Relaxed structures from a DFT study of Ti on Hf's site next to interstitial O in HfO2 (P21/c)

They can include metastable forms, forms that only their symmetry keeps from distorting, and reference structures, such as a clean host or a free molecule. Many lattices were held, and may come from another functional. Learned potentials proposed many of the starting structures, and made any amorphous part.

A supercell with the defect (47 Hf, 97 O and 1 Ti atoms, charge +2), relaxed in r2SCAN:
145
Lattice="-4.2489 10.3633 -5.2169 4.2489 10.3633 5.2169 11.0918 -5.1816 -5.2374" pbc="T T T"
Hf 7.734 5.392 -8.943
O 6.167 6.511 -7.94
O 6.657 3.848 -7.742
O 6.66 9.035 -7.72
O 8.485 6.043 -7.053
O 8.477 0.881 -7.042
O 8.49 11.248 -7.04
O 3.35 6.063 -6.937
Hf 5.082 4.969 -6.76
Hf 5.083 10.145 -6.753
Hf 2.19 7.635 -6.359
Hf 7.354 7.556 -6.353
Hf 7.298 2.381 -6.325
O 9.04 8.649 -6.05
O 9.009 -1.71 -6.017
O 3.919 3.443 -6.049
O 9.013 3.467 -6.031
O -1.177 8.621 -6.04
O 3.993 8.592 -5.947
O 10.852 6.433 -5.353
O 10.856 11.625 -5.351
O 10.84 -3.928 -5.339
O 5.725 1.275 -5.343
O 10.849 1.264 -5.348
O 0.767 6.437 -5.302
O 5.725 6.5 -5.323
O 0.588 11.638 -5.338
O 5.748 11.587 -5.33
O 6.219 3.962 -5.137
O 1.122 9.117 -5.118
O 6.266 9.064 -5.08
O 8.048 1.717 -4.431
O 8.066 6.886 -4.449
O 2.953 11.994 -4.44
O -2.187 12.1 -4.413
O 8.05 12.096 -4.408
O 3.036 7.07 -4.272
Hf 4.659 2.812 -4.151
Ti 4.96 7.93 -4.236
Hf 9.765 -2.38 -4.137
Hf 9.773 2.797 -4.14
Hf -0.47 7.987 -4.135
Hf 9.782 7.983 -4.147
Hf -0.484 13.213 -4.146
Hf 4.645 13.157 -4.138
Hf 9.774 13.179 -4.145
Hf 6.873 0.224 -3.719
Hf 11.982 0.231 -3.717
Hf 6.91 5.382 -3.706
Hf 11.98 5.386 -3.707
Hf 1.611 10.649 -3.726
Hf 6.892 10.593 -3.691
Hf 11.981 10.577 -3.718
Hf 6.86 15.758 -3.693
Hf 1.689 5.298 -3.642
O 3.495 4.389 -3.485
O 3.377 9.352 -3.532
O 8.572 -0.894 -3.398
O 8.598 4.291 -3.408
O -1.631 9.493 -3.428
O 8.588 9.483 -3.427
O 3.479 14.656 -3.412
O 8.584 14.689 -3.404
O 3.073 7.985 -3.101
O 5.356 6.549 -2.805
O 5.303 1.335 -2.732
O 10.408 1.328 -2.729
O 0.186 6.53 -2.72
O 10.411 6.508 -2.733
O 0.151 11.73 -2.726
O 5.276 11.676 -2.725
O 10.411 11.694 -2.739
O 5.305 16.894 -2.724
O 5.709 9.022 -2.571
O 5.8 -1.329 -2.514
O 5.782 3.844 -2.521
O 10.911 3.842 -2.5
O 0.677 3.861 -2.499
O 10.909 9.024 -2.515
O 0.664 9.063 -2.501
O 0.681 14.22 -2.508
O 5.791 14.205 -2.492
O 2.518 11.228 -1.882
O 2.49 0.859 -1.794
O 7.611 0.851 -1.814
O 2.474 6.005 -1.789
O 7.612 6.033 -1.806
O 12.738 6.068 -1.827
O 7.593 11.212 -1.797
O 2.529 16.421 -1.817
Hf 4.204 -0.208 -1.546
Hf -0.918 4.973 -1.501
Hf 4.228 4.971 -1.544
Hf 9.34 4.956 -1.521
Hf -0.903 10.136 -1.504
Hf 9.344 10.145 -1.537
Hf 4.248 10.192 -1.477
Hf -0.879 15.343 -1.526
Hf 4.233 15.33 -1.524
Hf 1.315 2.371 -1.075
Hf 6.438 2.369 -1.106
Hf 11.558 2.373 -1.093
Hf 1.326 7.57 -1.088
Hf 6.438 7.558 -1.123
Hf 11.55 7.551 -1.096
Hf 1.328 12.739 -1.098
Hf 6.448 12.745 -1.085
Hf 1.333 17.918 -1.1
O 8.153 3.442 -0.805
O 3.051 3.463 -0.843
O 13.265 3.476 -0.803
O 8.151 8.638 -0.836
O 3.024 8.712 -0.792
O 3.043 13.824 -0.811
O 4.864 6.449 -0.161
O 9.982 6.434 -0.118
O 4.865 11.61 -0.106
O 0.24 3.928 0.115
O 5.365 3.926 0.096
O 10.462 3.919 0.12
O 0.242 9.097 0.118
O 5.373 9.115 0.086
O 10.461 9.115 0.093
O 0.258 14.282 0.108
O 5.338 14.263 0.119
O 0.26 19.465 0.103
O 2.077 6.913 0.791
O 7.176 6.903 0.778
O 12.288 6.898 0.815
O 2.078 12.05 0.771
O 7.169 12.117 0.824
O 2.096 17.241 0.787
Hf 3.795 7.995 1.08
Hf 8.891 7.984 1.055
Hf 3.756 13.156 1.086
Hf 6.017 5.396 1.508
Hf 6.007 10.582 1.527
O 2.609 4.335 1.795
O 2.611 9.483 1.817
O 7.734 9.506 1.784
O 2.608 14.664 1.818
O 4.454 6.519 2.48
O 4.437 11.71 2.503
O 4.936 9.033 2.707
Hf 3.355 10.145 3.696
